Relaxed crystal structures

Lu2FeS4 (Fd-3m), relaxed in r2SCAN:
{"group": "Fd-3m", "origin": 2, "cell": {"a": 10.798}, "sites": [["Lu", "16c", 0, 0, 0], ["Fe", "8b", 0.375, 0.375, 0.375], ["S", "32e", 0.2474, 0.2474, 0.2474]]}

Gd2MnTe4 (Fd-3m), relaxed in r2SCAN:
{"group": "Fd-3m", "origin": 2, "cell": {"a": 12.527}, "sites": [["Gd", "16c", 0, 0, 0], ["Mn", "8b", 0.375, 0.375, 0.375], ["Te", "32e", 0.2482, 0.2482, 0.2482]]}

Gd2ZnTe4 (Fd-3m), relaxed in r2SCAN:
{"group": "Fd-3m", "origin": 2, "cell": {"a": 12.409}, "sites": [["Gd", "16c", 0, 0, 0], ["Zn", "8b", 0.375, 0.375, 0.375], ["Te", "32e", 0.2501, 0.2501, 0.2501]]}

Gd2MgTe4 (Fd-3m), relaxed in r2SCAN:
{"group": "Fd-3m", "origin": 2, "cell": {"a": 12.622}, "sites": [["Gd", "16c", 0, 0, 0], ["Mg", "8b", 0.375, 0.375, 0.375], ["Te", "32e", 0.2463, 0.2463, 0.2463]]}

Gd2FeTe4 (Fd-3m), relaxed in r2SCAN:
{"group": "Fd-3m", "origin": 2, "cell": {"a": 12.41}, "sites": [["Gd", "16c", 0, 0, 0], ["Fe", "8b", 0.375, 0.375, 0.375], ["Te", "32e", 0.2504, 0.2504, 0.2504]]}

CaGd2Se4 (Fd-3m), relaxed in r2SCAN:
{"group": "Fd-3m", "origin": 2, "cell": {"a": 12.069}, "sites": [["Gd", "16c", 0, 0, 0], ["Ca", "8b", 0.375, 0.375, 0.375], ["Se", "32e", 0.24, 0.24, 0.24]]}

SrGd2Se4 (Fd-3m), relaxed in r2SCAN:
{"group": "Fd-3m", "origin": 2, "cell": {"a": 12.274}, "sites": [["Gd", "16c", 0, 0, 0], ["Sr", "8b", 0.375, 0.375, 0.375], ["Se", "32e", 0.2363, 0.2363, 0.2363]]}

Gd2MgTe4 (Imma), relaxed in r2SCAN:
{"group": "Imma", "cell": {"a": 8.742, "b": 8.801, "c": 12.009}, "sites": [["Gd", "4a", 0, 0, 0], ["Gd", "4c", 0.25, 0.25, 0.25], ["Mg", "4b", 0, 0, 0.5], ["Te", "8h", 0, 1.0006, 0.2557], ["Te", "8i", 0.2548, 0.25, 0.9911]]}

Gd2MgTe4 (P-3m1), relaxed in r2SCAN:
{"group": "P-3m1", "cell": {"a": 8.865, "c": 7.415}, "sites": [["Gd", "1a", 0, 0, 0], ["Gd", "3e", 0.5, 0, 0], ["Mg", "2d", "1/3", "2/3", 0.6052], ["Te", "2d", "1/3", "2/3", 0.2363], ["Te", "6i", 0.8339, 0.1661, 0.2416]]}
